Relaxed point defects in MgIn4ON4 (Pmn21)

Each is one defect in a periodic cell, named by the atoms that it adds and removes. Nearby atoms may have rearranged, and its site needn't be the most stable one. Unless it was free, the lattice is the bulk crystal's, which may come from another functional.

One interstitial O atom (In48Mg12N48O13, charge -1, atomic moments summing to 0.8 μB), loosely relaxed in r2SCAN+rVV10:
121
Lattice="0 0 9.7777 10.4643 0 0 0 17.4024 0" pbc="T T T"
Mg 0.004 0.776 0.036
Mg 3.491 0.776 0.036
In 6.974 14.908 0.041
Mg 6.979 0.743 0.065
In 3.485 14.902 0.052
In 10.462 14.902 0.051
O 5.219 0.728 1.163
O 8.74 0.728 1.163
O 1.747 0.75 1.153
N 1.743 4.243 1.176
N 5.222 4.259 1.192
N 8.729 4.256 1.189
N 1.742 7.841 1.222
N 5.233 7.816 1.234
N 8.716 7.814 1.234
N 1.741 11.396 1.234
N 5.224 11.39 1.235
N 8.722 11.389 1.235
N 1.741 14.984 1.26
N 5.233 15.001 1.266
N 8.714 15 1.266
In 1.747 2.512 2.439
In 5.211 2.506 2.431
In 8.748 2.506 2.431
In 1.743 6.029 2.375
In 5.241 6.017 2.429
In 8.709 6.015 2.428
In 1.742 9.611 2.428
In 5.229 9.601 2.428
In 8.72 9.599 2.428
In 1.741 13.19 2.431
In 5.228 13.19 2.424
In 8.718 13.19 2.424
Mg 1.745 16.625 2.472
Mg 5.233 16.634 2.513
Mg 8.722 16.634 2.513
N 6.979 2.405 3.566
N 0.014 6.04 3.636
N 3.47 6.041 3.636
O 0.022 16.639 3.586
O 3.467 16.639 3.586
O 6.977 16.652 3.638
N 0.014 2.416 3.669
N 3.479 2.416 3.669
N 6.974 5.982 3.692
N -0.001 9.61 3.673
N 3.484 9.611 3.673
N 6.974 9.591 3.671
N 3.486 13.182 3.678
N 6.973 13.169 3.671
N 10.46 13.181 3.679
In 0.014 4.238 4.834
In 3.476 4.239 4.833
Mg 0.054 0.769 4.909
Mg 3.439 0.769 4.909
In 6.977 4.151 4.942
In 0 7.807 4.852
In 3.484 7.808 4.852
In 6.975 7.788 4.858
In 3.486 11.392 4.872
In 6.973 11.377 4.864
In 10.46 11.391 4.872
In 3.492 14.932 4.933
In 6.974 14.907 4.939
In 10.457 14.931 4.933
Mg 6.981 0.788 4.975
O 1.746 0.755 6.048
O 5.01 0.6 6.067
O 8.943 0.601 6.064
O 6.976 2.313 6.112
N 1.745 4.237 6.1
N 5.144 4.33 6.116
N 8.808 4.331 6.114
N 1.742 7.818 6.104
N 5.227 7.846 6.098
N 8.722 7.846 6.098
N 1.741 11.393 6.122
N 5.232 11.384 6.115
N 8.714 11.384 6.115
N 1.742 15.009 6.146
N 5.231 14.955 6.154
N 8.716 14.956 6.154
In 5.242 2.46 7.287
In 8.718 2.461 7.285
In 1.744 6.024 7.296
In 5.212 6.065 7.302
In 8.739 6.064 7.302
In 1.742 9.598 7.309
In 5.232 9.606 7.31
In 8.716 9.606 7.31
In 1.741 13.199 7.305
In 5.232 13.167 7.315
In 8.715 13.168 7.315
In 1.748 2.493 7.351
Mg 1.745 16.643 7.384
Mg 5.19 16.589 7.393
Mg 8.763 16.59 7.393
N 6.975 6.061 8.539
O 0.023 16.627 8.533
O 3.465 16.627 8.533
O 6.977 16.635 8.5
N 3.505 2.401 8.563
N 10.456 2.399 8.562
N 0.013 6.052 8.562
N 3.474 6.052 8.563
N 3.487 9.604 8.56
N 6.974 9.606 8.564
N 10.461 9.604 8.559
N 3.483 13.17 8.562
N 6.973 13.163 8.572
N 10.462 13.169 8.562
N 6.984 2.413 8.69
In 3.494 4.222 9.699
In 10.458 4.22 9.697
In 6.975 4.266 9.724
In 3.488 7.818 9.763
In 6.975 7.818 9.761
In 10.461 7.818 9.763
In 0.001 11.384 9.76
In 3.482 11.384 9.76
In 6.973 11.38 9.771

One interstitial N atom (In48Mg12N49O12, charge +1, atomic moments summing to 1.4 μB), loosely relaxed in r2SCAN+rVV10:
121
Lattice="0 0 9.7777 10.4643 0 0 0 17.4024 0" pbc="T T T"
In 6.973 14.837 0.01
In 3.49 14.892 0.007
In 10.455 14.89 0.006
Mg 3.5 0.746 0.057
Mg 10.457 0.744 0.057
In 6.97 4.463 0.199
Mg 6.973 0.524 0.293
O 1.746 0.738 1.15
O 5.186 0.689 1.241
O 8.763 0.692 1.232
N 1.746 4.212 1.195
N 1.746 7.811 1.176
N 5.234 7.81 1.195
N 8.722 7.809 1.193
N 1.744 11.379 1.204
N 5.234 11.378 1.204
N 8.719 11.377 1.205
N 1.739 14.982 1.21
N 5.233 14.983 1.228
N 8.711 14.982 1.228
N 5.181 4.26 1.304
N 8.766 4.254 1.291
In 1.748 6.034 2.362
In 1.746 9.589 2.389
In 5.232 9.598 2.4
In 8.725 9.596 2.399
In 1.742 13.181 2.387
In 5.229 13.172 2.395
In 8.72 13.171 2.395
In 1.746 2.474 2.454
In 5.221 2.466 2.492
In 8.732 2.466 2.489
In 5.201 6.082 2.459
In 8.755 6.076 2.451
Mg 1.744 16.592 2.46
Mg 5.196 16.558 2.534
Mg 8.754 16.56 2.53
N 0.006 9.583 3.642
N 3.486 9.585 3.642
N 6.978 9.583 3.642
N 0.001 13.165 3.643
N 3.483 13.167 3.643
N 6.974 13.16 3.643
O 0.032 16.608 3.597
O 3.453 16.607 3.599
O 6.976 16.617 3.593
N 0.017 2.39 3.701
N 3.472 2.391 3.705
N 6.977 2.382 3.695
N 0.042 6.047 3.657
N 6.98 6.034 3.652
N 3.448 6.052 3.662
In 0.047 4.241 4.795
In 3.446 4.244 4.795
In 6.981 4.223 4.802
In 0.005 11.372 4.832
In 3.484 11.374 4.832
In 6.977 11.37 4.834
Mg 0.051 0.721 4.892
Mg 3.438 0.721 4.894
Mg 6.979 0.73 4.91
In 0.017 7.821 4.865
In 3.475 7.826 4.868
In 6.979 7.817 4.858
In 0.002 14.88 4.926
In 3.479 14.88 4.927
In 6.974 14.878 4.917
O 5.188 0.683 5.977
O 8.769 0.684 5.978
N 5.218 4.272 6.03
N 8.741 4.267 6.031
O 1.745 0.737 6.069
N 1.746 4.212 6.116
N 1.745 7.806 6.125
N 5.232 7.804 6.098
N 8.724 7.801 6.099
N 1.744 11.377 6.087
N 5.23 11.374 6.076
N 8.723 11.372 6.076
N 1.74 14.988 6.144
N 5.232 14.988 6.134
N 8.714 14.987 6.135
In 5.018 2.48 7.104
In 8.957 2.477 7.11
In 1.746 6.015 7.302
In 5.226 6.024 7.286
In 8.729 6.019 7.287
In 1.746 9.607 7.299
In 5.232 9.603 7.282
In 8.725 9.601 7.281
In 1.742 13.167 7.288
In 5.227 13.163 7.273
In 8.722 13.161 7.272
In 1.753 2.475 7.377
Mg 1.741 16.607 7.39
Mg 5.233 16.614 7.381
Mg 8.715 16.613 7.381
N 6.992 2.183 7.995
N 3.497 6 8.545
N 6.977 6.012 8.537
N 10.459 5.999 8.545
N 3.495 9.595 8.534
N 6.978 9.593 8.522
N 10.46 9.594 8.534
N 6.975 13.134 8.516
N 3.49 13.157 8.53
N 10.458 13.155 8.53
O 6.973 16.644 8.533
O 10.455 16.649 8.493
O 3.493 16.651 8.493
N 3.523 2.388 8.581
N 10.45 2.387 8.587
N 6.932 2.41 9.236
In 3.507 4.216 9.742
In 10.452 4.217 9.741
In 3.495 7.808 9.718
In 6.978 7.834 9.729
In 10.463 7.807 9.717
In 0 11.375 9.736
In 3.49 11.376 9.736
In 6.977 11.364 9.735

One interstitial N atom (In48Mg12N49O12, charge +3), loosely relaxed in r2SCAN+rVV10:
121
Lattice="0 0 9.7777 10.4643 0 0 0 17.4024 0" pbc="T T T"
Mg 0.064 0.713 0.042
Mg 3.437 0.715 0.046
In 6.976 14.888 0.046
Mg 6.984 0.742 0.052
In 0.013 14.872 0.063
In 3.473 14.873 0.063
O 5.226 0.731 1.177
O 8.743 0.726 1.171
O 1.75 0.753 1.228
N 5.242 4.284 1.202
N 8.715 4.286 1.197
N 5.224 7.822 1.216
N 8.716 7.82 1.218
N 1.737 11.393 1.203
N 5.218 11.388 1.177
N 8.721 11.387 1.178
N 1.745 4.214 1.284
N 1.737 7.817 1.255
N 1.742 14.998 1.281
N 5.232 15.014 1.257
N 8.717 15.012 1.258
In 4.884 2.516 2.206
In 9.09 2.516 2.192
In 1.741 6.044 2.444
In 5.212 6.075 2.427
In 8.733 6.072 2.428
In 1.738 9.63 2.421
In 5.218 9.631 2.393
In 8.722 9.63 2.394
In 1.74 13.172 2.418
In 5.213 13.169 2.374
In 8.731 13.168 2.375
In 1.752 2.472 2.539
Mg 1.747 16.602 2.536
Mg 5.23 16.605 2.536
Mg 8.729 16.605 2.534
N 7.014 2.158 3.507
N 6.969 9.627 3.623
N 6.972 13.115 3.597
O 3.496 16.668 3.632
O 10.462 16.667 3.631
N 3.492 6.013 3.687
N 10.453 6.013 3.687
N 6.971 6.081 3.662
N 3.489 9.607 3.655
N 10.451 9.607 3.655
N 3.494 13.17 3.652
N 10.45 13.17 3.652
O 6.978 16.67 3.669
N 3.523 2.395 3.766
N 10.443 2.394 3.761
N 7.016 2.312 4.645
In 10.463 4.249 4.891
In 3.487 4.252 4.896
In 3.484 7.836 4.85
In 10.459 7.836 4.85
In 6.971 7.922 4.864
In 3.487 11.391 4.855
In 6.971 11.377 4.855
In 10.455 11.39 4.855
In 6.974 14.766 4.882
In 3.492 14.896 4.911
In 10.458 14.896 4.911
Mg 0.004 0.729 4.995
Mg 3.498 0.729 4.997
In 6.969 4.721 5.22
Mg 6.98 0.193 5.403
O 1.75 0.752 6.087
N 1.741 4.215 6.138
N 1.739 7.815 6.089
N 5.227 7.823 6.103
N 8.715 7.822 6.102
N 1.738 11.391 6.094
N 5.23 11.401 6.101
N 8.711 11.401 6.101
N 1.742 15 6.113
N 5.255 15.025 6.115
N 8.692 15.026 6.114
O 5.206 0.701 6.165
O 8.758 0.7 6.164
N 8.752 4.249 6.198
N 5.193 4.252 6.206
In 1.742 6.054 7.284
In 1.738 9.61 7.284
In 5.222 9.628 7.305
In 8.719 9.627 7.304
In 1.74 13.191 7.279
In 5.229 13.196 7.293
In 8.714 13.196 7.293
In 1.746 2.474 7.397
In 5.226 2.468 7.431
In 8.731 2.468 7.429
In 5.178 6.122 7.391
In 8.766 6.119 7.387
Mg 1.749 16.589 7.383
Mg 5.173 16.547 7.483
Mg 8.788 16.547 7.482
N 0.001 9.597 8.536
N 3.473 9.597 8.536
N 6.97 9.599 8.537
N 3.481 13.184 8.532
N 6.971 13.184 8.539
N 10.461 13.184 8.531
O 0.046 16.619 8.525
O 3.451 16.621 8.527
O 6.981 16.647 8.496
N 0.009 2.402 8.648
N 3.482 2.401 8.648
N 6.979 2.399 8.629
N 6.973 6.044 8.557
N 0.038 6.056 8.586
N 3.442 6.053 8.592
In 6.977 4.245 9.708
In 0.058 4.263 9.719
In 3.434 4.258 9.724
In 0.004 11.391 9.72
In 3.472 11.391 9.719
In 6.97 11.391 9.724
In 6.971 7.847 9.759
In 0.012 7.858 9.775
In 3.463 7.858 9.775

One interstitial N atom (In48Mg12N49O12, charge -1), loosely relaxed in r2SCAN+rVV10:
121
Lattice="0 0 9.7777 10.4643 0 0 0 17.4024 0" pbc="T T T"
Mg 10.433 0.753 0.049
In 6.97 14.839 0.019
In 3.491 14.892 0.011
In 10.452 14.896 0.008
Mg 3.477 0.744 0.054
In 7.014 4.458 0.181
Mg 6.925 0.547 0.265
O 1.721 0.727 1.14
O 5.15 0.662 1.244
O 8.73 0.685 1.21
N 1.766 4.212 1.184
N 1.759 7.81 1.177
N 5.243 7.815 1.195
N 8.734 7.82 1.198
N 1.749 11.384 1.208
N 5.238 11.382 1.209
N 8.725 11.386 1.21
N 1.738 14.985 1.212
N 5.23 14.977 1.237
N 8.712 14.983 1.233
N 5.207 4.268 1.291
N 8.799 4.276 1.31
In 1.742 2.477 2.442
In 1.765 6.028 2.363
In 1.755 9.589 2.389
In 5.239 9.598 2.402
In 8.733 9.603 2.404
In 1.744 13.184 2.391
In 5.23 13.168 2.405
In 8.723 13.175 2.403
In 5.22 2.466 2.464
In 8.724 2.471 2.467
In 5.217 6.08 2.454
In 8.77 6.09 2.465
Mg 1.726 16.594 2.458
Mg 5.181 16.551 2.541
Mg 8.734 16.568 2.521
N 0.016 9.594 3.644
N 3.493 9.585 3.645
N 6.985 9.588 3.645
O 0.013 16.614 3.591
O 3.432 16.6 3.594
O 6.965 16.613 3.589
N 0.011 2.385 3.686
N 3.472 2.383 3.688
N 6.972 2.375 3.68
N 3.467 6.04 3.666
N 6.989 6.034 3.658
N 0.063 6.054 3.663
N 0.004 13.175 3.65
N 3.483 13.167 3.65
N 6.977 13.164 3.65
In 0.047 4.236 4.789
In 3.462 4.228 4.8
In 6.982 4.214 4.802
In 0.012 11.378 4.837
In 3.488 11.371 4.838
In 6.981 11.37 4.84
Mg 0.029 0.73 4.889
Mg 3.42 0.721 4.88
Mg 6.967 0.733 4.899
In 0.032 7.828 4.867
In 3.489 7.819 4.867
In 6.988 7.818 4.861
In 3.476 14.879 4.932
In 6.971 14.881 4.923
In 10.461 14.89 4.929
O 5.165 0.646 5.94
O 8.751 0.681 5.969
N 5.228 4.235 6.047
N 8.747 4.277 6.023
O 1.727 0.73 6.056
N 1.75 4.208 6.105
N 1.761 7.811 6.127
N 5.244 7.799 6.102
N 8.739 7.816 6.095
N 1.75 11.383 6.093
N 5.234 11.372 6.081
N 8.729 11.383 6.08
N 1.736 14.994 6.148
N 5.229 14.981 6.14
N 8.711 14.996 6.142
In 5.037 2.428 7.124
In 8.894 2.49 7.135
In 1.759 6.012 7.294
In 5.244 6.007 7.283
In 8.742 6.03 7.278
In 1.755 9.608 7.303
In 5.24 9.596 7.286
In 8.734 9.608 7.285
In 1.743 13.171 7.293
In 5.229 13.158 7.279
In 8.722 13.168 7.279
In 1.736 2.477 7.368
Mg 1.73 16.614 7.387
Mg 5.224 16.612 7.374
Mg 8.697 16.628 7.381
N 6.978 2.099 8.041
N 0.009 6.005 8.538
N 3.51 5.995 8.538
N 6.995 6.031 8.533
N 0.006 9.6 8.539
N 3.504 9.597 8.539
N 6.987 9.603 8.525
N 6.976 13.138 8.522
N 3.491 13.16 8.535
N 10.46 13.163 8.534
O 3.482 16.649 8.488
O 6.958 16.631 8.535
O 10.442 16.656 8.488
N 3.503 2.374 8.575
N 10.435 2.39 8.58
N 6.873 2.438 9.274
In 3.53 4.207 9.73
In 10.463 4.223 9.738
In 0.008 7.807 9.72
In 3.506 7.801 9.715
In 6.99 7.84 9.732
In 0.004 11.379 9.74
In 3.495 11.375 9.74
In 6.982 11.368 9.741

One interstitial N atom (In48Mg12N49O12, charge +2, atomic moments summing to 0.7 μB), loosely relaxed in r2SCAN+rVV10:
121
Lattice="0 0 9.7777 10.4643 0 0 0 17.4024 0" pbc="T T T"
In 3.486 14.88 0.001
Mg 3.474 0.723 0.072
Mg 10.442 0.734 0.067
In 7.014 4.598 0.273
Mg 6.936 0.393 0.384
O 1.725 0.735 1.163
O 8.728 0.701 1.231
N 1.764 4.203 1.209
N 1.757 7.803 1.174
N 5.242 7.804 1.187
N 8.731 7.81 1.191
N 1.746 11.374 1.19
N 5.237 11.377 1.192
N 8.72 11.383 1.192
N 1.736 14.982 1.204
N 5.238 14.992 1.213
N 8.703 14.997 1.21
O 5.165 0.682 1.255
N 5.213 4.235 1.274
N 8.791 4.253 1.302
In 1.764 6.033 2.364
In 1.753 9.59 2.379
In 5.237 9.601 2.391
In 8.731 9.608 2.393
In 1.742 13.175 2.373
In 5.231 13.171 2.383
In 8.718 13.178 2.382
In 1.745 2.464 2.469
In 5.22 2.456 2.501
In 8.732 2.463 2.505
In 5.205 6.087 2.456
In 8.782 6.101 2.474
Mg 1.726 16.581 2.464
Mg 8.748 16.551 2.539
Mg 5.17 16.539 2.552
N 6.986 6.03 3.642
N 0.013 9.586 3.63
N 3.491 9.575 3.631
N 6.983 9.581 3.631
N 3.484 13.16 3.627
N 6.974 13.163 3.63
N 10.463 13.17 3.628
O 0.015 16.615 3.603
O 3.434 16.599 3.603
O 6.964 16.622 3.587
N 0.013 2.39 3.717
N 3.477 2.386 3.718
N 6.975 2.384 3.701
N 3.468 6.034 3.666
N 0.064 6.051 3.665
In 0.063 4.248 4.796
In 3.451 4.237 4.807
In 6.983 4.226 4.795
In 0.01 11.377 4.817
In 3.485 11.367 4.817
In 6.98 11.372 4.819
Mg 0.035 0.716 4.905
Mg 3.422 0.703 4.893
Mg 6.967 0.728 4.906
In 0.031 7.838 4.864
In 3.488 7.825 4.863
In 6.986 7.823 4.851
In -0.001 14.873 4.922
In 3.469 14.861 4.923
In 6.968 14.874 4.911
O 5.19 0.68 5.994
O 8.73 0.72 6.021
N 8.741 4.29 6.026
O 1.733 0.736 6.077
N 1.753 4.203 6.13
N 5.24 4.25 6.056
N 1.759 7.802 6.12
N 5.243 7.791 6.094
N 8.733 7.809 6.086
N 1.747 11.375 6.073
N 5.231 11.367 6.058
N 8.727 11.378 6.059
N 1.734 14.985 6.14
N 5.224 14.983 6.123
N 8.708 15.001 6.127
In 4.923 2.459 7.082
In 9.01 2.523 7.092
In 1.756 6.02 7.301
In 5.234 6.026 7.293
In 8.748 6.046 7.284
In 1.754 9.609 7.29
In 5.236 9.601 7.268
In 8.734 9.612 7.267
In 1.741 13.16 7.28
In 5.221 13.152 7.255
In 8.725 13.165 7.255
In 1.736 2.464 7.388
Mg 1.733 16.596 7.391
Mg 5.214 16.59 7.383
Mg 8.713 16.61 7.389
N 6.972 2.29 8.094
N 0.006 6 8.546
N 3.506 5.993 8.546
N 6.993 6.031 8.534
N 0.002 9.592 8.524
N 3.503 9.59 8.524
N 6.985 9.604 8.503
N 6.972 13.13 8.49
N 3.49 13.152 8.52
N 10.454 13.155 8.519
O 3.483 16.646 8.493
O 6.959 16.678 8.527
O 10.448 16.654 8.493
N 3.501 2.372 8.605
N 10.436 2.389 8.609
N 6.93 2.351 9.293
In 0.015 4.229 9.75
In 3.509 4.216 9.739
In 0.01 7.814 9.716
In 3.501 7.811 9.711
In 6.989 7.872 9.726
In 0.001 11.375 9.724
In 3.493 11.371 9.725
In 6.979 11.37 9.723
In 6.97 14.814 9.767
In 10.455 14.885 9.775

One interstitial Mg atom (In48Mg13N48O12, charge +2), loosely relaxed in r2SCAN+rVV10:
121
Lattice="0 0 9.7777 10.4643 0 0 0 17.4024 0" pbc="T T T"
In 3.484 4.207 0.032
In 0.055 4.285 0.001
In 3.474 14.877 0.02
In 6.968 14.891 0.013
In 10.447 14.89 0.015
Mg 0.039 0.723 0.086
Mg 6.933 0.723 0.083
Mg 3.484 0.765 0.099
O 8.717 0.721 1.158
O 1.74 0.752 1.234
O 5.229 0.753 1.231
N 8.716 4.298 1.178
N 1.728 7.816 1.198
N 5.231 7.816 1.198
N 8.711 7.819 1.196
N 1.727 11.385 1.193
N 5.219 11.385 1.193
N 8.705 11.387 1.19
N 1.728 14.989 1.225
N 5.22 14.987 1.222
N 8.706 15.001 1.233
N 1.741 4.222 1.306
N 5.23 4.222 1.302
In 8.718 2.518 2.263
In 1.76 6.07 2.418
In 5.204 6.069 2.416
In 8.714 6.072 2.414
In 1.729 9.611 2.394
In 5.223 9.611 2.394
In 8.708 9.612 2.391
In 1.73 13.175 2.387
In 5.218 13.175 2.386
In 8.705 13.177 2.381
In 1.729 2.474 2.536
In 5.239 2.476 2.532
Mg 1.761 16.578 2.489
Mg 5.193 16.575 2.483
Mg 8.713 16.595 2.503
N 3.475 9.592 3.637
N 6.966 9.602 3.641
N 10.449 9.601 3.641
N 3.473 13.175 3.638
N 6.963 13.161 3.634
N 10.447 13.16 3.633
O 0.016 16.622 3.594
O 6.938 16.619 3.589
O 3.479 16.653 3.627
N 3.486 2.389 3.749
N 3.482 6.022 3.69
N 6.966 6.073 3.651
N 10.461 6.072 3.65
N 7.064 2.399 3.782
N 10.366 2.4 3.781
In 3.474 11.382 4.832
In 6.964 11.382 4.84
In 10.449 11.381 4.84
Mg 6.734 0.623 4.925
Mg 8.715 2.391 4.949
In 3.484 4.228 4.87
In 0.113 4.373 4.873
In 6.854 4.375 4.874
In 3.479 7.832 4.859
In 6.962 7.857 4.868
In 10.46 7.856 4.868
In 3.474 14.888 4.918
In 6.959 14.859 4.914
In 10.453 14.858 4.913
Mg 0.205 0.615 4.953
Mg 3.479 0.745 4.977
O 1.793 0.744 6.122
O 5.172 0.743 6.119
O 8.748 0.839 6.07
N 8.715 4.104 6.089
N 1.739 7.81 6.109
N 5.217 7.811 6.109
N 8.71 7.783 6.104
N 1.73 11.388 6.081
N 5.216 11.388 6.081
N 8.706 11.384 6.089
N 1.727 15.012 6.131
N 5.219 15.012 6.131
N 8.705 15.026 6.12
N 1.768 4.232 6.16
N 5.198 4.232 6.161
In 8.714 6.003 7.291
In 1.766 6.056 7.332
In 5.196 6.057 7.332
In 1.736 9.616 7.29
In 5.217 9.617 7.29
In 8.709 9.601 7.29
In 1.729 13.179 7.277
In 5.216 13.18 7.277
In 8.705 13.187 7.276
In 1.762 2.493 7.415
In 5.212 2.493 7.414
Mg 1.76 16.596 7.426
Mg 5.202 16.596 7.424
Mg 8.717 16.627 7.386
In 8.725 2.523 7.676
N 6.97 6.018 8.532
N 10.455 6.017 8.533
N 3.476 9.596 8.534
N 6.963 9.598 8.527
N 10.453 9.597 8.527
N 3.471 13.165 8.521
N 6.962 13.173 8.521
N 10.447 13.173 8.522
O 3.481 16.658 8.541
O 6.969 16.665 8.492
O 10.458 16.664 8.495
N 3.487 2.404 8.646
N 3.481 5.999 8.61
N 0.061 2.414 8.702
N 6.917 2.411 8.694
In 3.48 7.833 9.744
In 6.973 7.825 9.724
In 10.451 7.825 9.725
In 3.474 11.383 9.727
In 6.963 11.384 9.721
In 10.449 11.384 9.722
In 6.916 4.283 9.774

One interstitial In atom (In49Mg12N48O12, charge +3), loosely relaxed in r2SCAN+rVV10:
121
Lattice="0 0 9.7777 10.4643 0 0 0 17.4024 0" pbc="T T T"
In 0.054 4.142 0.001
In 3.483 4.212 0.004
In 3.481 7.814 0.004
In 0.057 7.885 -0.001
In 3.477 14.911 0.008
In 6.964 14.909 0.007
In 10.455 14.909 0.007
Mg 3.484 0.722 0.062
Mg 6.973 0.73 0.052
Mg 10.461 0.73 0.053
O 1.74 0.729 1.162
O 5.229 0.729 1.161
O 8.717 0.739 1.16
N 8.714 4.157 1.178
N 8.712 7.879 1.162
N 1.733 11.409 1.193
N 5.221 11.41 1.193
N 8.709 11.404 1.187
N 1.733 15.004 1.217
N 5.22 15.004 1.217
N 8.708 15.004 1.212
N 1.749 4.215 1.289
N 5.218 4.214 1.287
N 1.749 7.815 1.286
N 5.213 7.815 1.285
In 8.712 6.025 2.109
In 1.765 6.018 2.431
In 5.198 6.017 2.429
In 1.772 9.663 2.397
In 5.187 9.663 2.396
In 8.711 9.656 2.392
In 1.733 13.211 2.386
In 5.219 13.212 2.386
In 8.709 13.209 2.377
In 1.779 2.421 2.468
In 5.189 2.421 2.467
In 8.717 2.436 2.47
Mg 1.735 16.599 2.488
Mg 5.228 16.6 2.487
Mg 8.714 16.601 2.48
N 6.959 9.682 3.616
N 10.462 9.683 3.616
N 3.476 13.176 3.634
N 6.966 13.189 3.625
N 10.449 13.189 3.625
O 6.972 16.633 3.59
O 10.454 16.633 3.591
O 3.481 16.658 3.594
N 0.006 2.298 3.664
N 6.961 2.297 3.663
N 3.484 2.392 3.736
N 3.482 6.012 3.717
N 7.01 6.014 3.695
N 10.417 6.013 3.694
N 3.479 9.602 3.687
In 0.198 3.961 4.881
In 6.766 3.957 4.883
In 3.482 4.197 4.877
In 8.714 6.004 4.94
In 3.48 7.825 4.872
In 0.184 8.045 4.868
In 6.777 8.042 4.866
In 3.477 11.418 4.853
In 6.961 11.455 4.855
In 10.458 11.456 4.856
In 3.477 14.912 4.895
In 6.967 14.905 4.9
In 10.452 14.905 4.901
Mg 0.001 0.691 4.952
Mg 3.484 0.737 4.952
Mg 6.968 0.69 4.952
O 1.74 0.748 6.065
O 5.228 0.747 6.065
O 8.717 0.756 6.062
N 8.713 4.251 6.13
N 8.71 7.767 6.116
N 1.734 11.393 6.098
N 5.219 11.394 6.098
N 8.708 11.381 6.09
N 1.732 15.007 6.106
N 5.22 15.007 6.106
N 8.708 15.001 6.112
N 1.789 4.208 6.195
N 5.175 4.207 6.196
N 1.781 7.82 6.179
N 5.179 7.819 6.18
In 1.755 6.022 7.345
In 5.21 6.022 7.346
In 1.765 9.658 7.335
In 5.191 9.659 7.334
In 8.711 9.656 7.327
In 1.734 13.212 7.275
In 5.219 13.212 7.275
In 8.708 13.205 7.281
In 1.772 2.423 7.418
In 5.195 2.422 7.418
In 8.717 2.423 7.409
Mg 1.738 16.603 7.378
Mg 5.225 16.603 7.377
Mg 8.714 16.599 7.381
In 8.715 6.036 7.704
N 6.96 9.608 8.534
N 10.459 9.607 8.535
N 3.476 13.184 8.517
N 6.962 13.179 8.517
N 10.454 13.179 8.517
O 3.481 16.653 8.479
O 6.97 16.651 8.479
O 10.456 16.651 8.479
N 0.001 2.383 8.588
N 6.966 2.382 8.586
N 3.481 6.016 8.604
N 3.478 9.598 8.601
N 3.483 2.395 8.658
N 0.074 6.015 8.683
N 6.891 6.015 8.682
In 3.478 11.431 9.735
In 6.964 11.421 9.729
In 10.455 11.421 9.729
In 6.912 4.141 9.776
In 6.905 7.886 9.775

One interstitial In atom (In49Mg12N48O12, charge +1), loosely relaxed in r2SCAN+rVV10:
121
Lattice="0 0 9.7777 10.4643 0 0 0 17.4024 0" pbc="T T T"
In 3.479 4.311 0.021
In 0.013 14.873 0.03
Mg 0.03 0.785 0.076
Mg 3.459 0.784 0.14
In 6.893 14.853 0.066
Mg 6.881 0.772 0.192
In 3.437 14.825 0.198
O 8.716 0.749 1.139
N 8.715 4.299 1.123
O 1.73 0.764 1.223
N 5.259 4.224 1.221
N 1.738 4.307 1.239
N 1.737 7.824 1.205
N 5.227 7.801 1.212
N 8.712 7.817 1.207
N 1.738 11.372 1.188
N 5.229 11.389 1.216
N 8.71 11.392 1.202
N 8.699 14.952 1.178
O 5.184 0.78 1.278
N 1.677 14.945 1.344
N 5.206 14.963 1.361
In 8.789 2.582 2.339
In 1.807 2.55 2.433
In 5.243 6.027 2.417
In 8.704 6.042 2.405
In 1.73 6.077 2.437
In 1.735 9.604 2.401
In 5.229 9.595 2.4
In 8.715 9.608 2.399
In 1.716 13.11 2.434
In 8.686 13.174 2.405
Mg 8.817 16.559 2.37
In 5.255 2.519 2.533
In 5.228 13.138 2.474
Mg 1.789 16.617 2.482
Mg 5.272 16.631 2.546
O 7.127 16.643 3.525
N 0.03 2.463 3.597
N 7.078 2.452 3.633
N 3.481 9.595 3.641
N 6.972 9.61 3.648
O 0.04 16.669 3.566
O 3.508 16.668 3.635
N 3.503 2.407 3.73
N 3.49 6.025 3.659
N 6.976 6.011 3.675
N 10.441 6.031 3.664
N 10.456 9.601 3.652
N 3.457 13.135 3.681
N 10.429 13.124 3.651
N 6.977 13.204 3.71
Mg 7.76 0.813 4.549
Mg 0.334 0.851 4.776
In 0.004 4.228 4.834
In 3.469 4.24 4.85
In 3.486 7.82 4.843
In 6.975 7.821 4.839
In 0.049 14.875 4.832
In 6.99 4.213 4.867
In 10.451 7.822 4.854
In 3.474 11.349 4.871
In 6.977 11.384 4.864
In 10.444 11.361 4.881
In 3.475 14.891 4.883
In 6.984 14.974 4.945
Mg 3.493 0.773 4.972
O 9.246 0.884 5.951
O 1.809 0.767 6.092
N 1.734 4.222 6.115
N 5.222 4.24 6.097
N 8.735 4.253 6.105
N 1.741 7.826 6.086
N 5.23 7.826 6.081
N 8.707 7.83 6.096
N 1.733 11.397 6.117
N 5.225 11.369 6.101
N 8.705 11.391 6.126
N 1.74 15.047 6.135
N 5.201 14.993 6.139
N 8.782 14.99 6.091
O 4.712 0.671 6.533
In 6.789 0.312 6.967
Mg 9.318 16.642 7.063
In 1.747 6.044 7.279
In 5.227 6.059 7.277
In 8.722 6.054 7.288
In 1.734 9.602 7.303
In 5.228 9.591 7.3
In 8.705 9.602 7.307
In 1.755 13.207 7.287
In 5.232 13.152 7.282
In 8.723 13.199 7.292
In 1.746 2.502 7.402
In 8.827 2.556 7.363
Mg 1.754 16.657 7.413
In 5.047 2.627 7.454
Mg 4.69 16.333 7.584
N 6.957 2.274 8.489
N 3.49 6.044 8.532
N 6.966 5.997 8.524
N 0.006 6.056 8.521
N 3.483 9.604 8.541
N 10.452 9.602 8.542
N 0.011 13.176 8.525
N 6.97 13.169 8.532
N 0.019 2.429 8.647
N 6.963 9.577 8.554
N 3.494 13.207 8.558
O 0.086 16.662 8.551
N 3.406 2.461 8.736
O 3.2 16.584 8.752
O 6.355 16.645 8.762
In 6.961 4.195 9.691
In 0.039 4.287 9.724
In 3.483 7.825 9.742
In 6.968 7.785 9.74
In 10.458 7.824 9.74
In 3.491 11.385 9.734
In 6.968 11.371 9.734
In 10.455 11.387 9.728
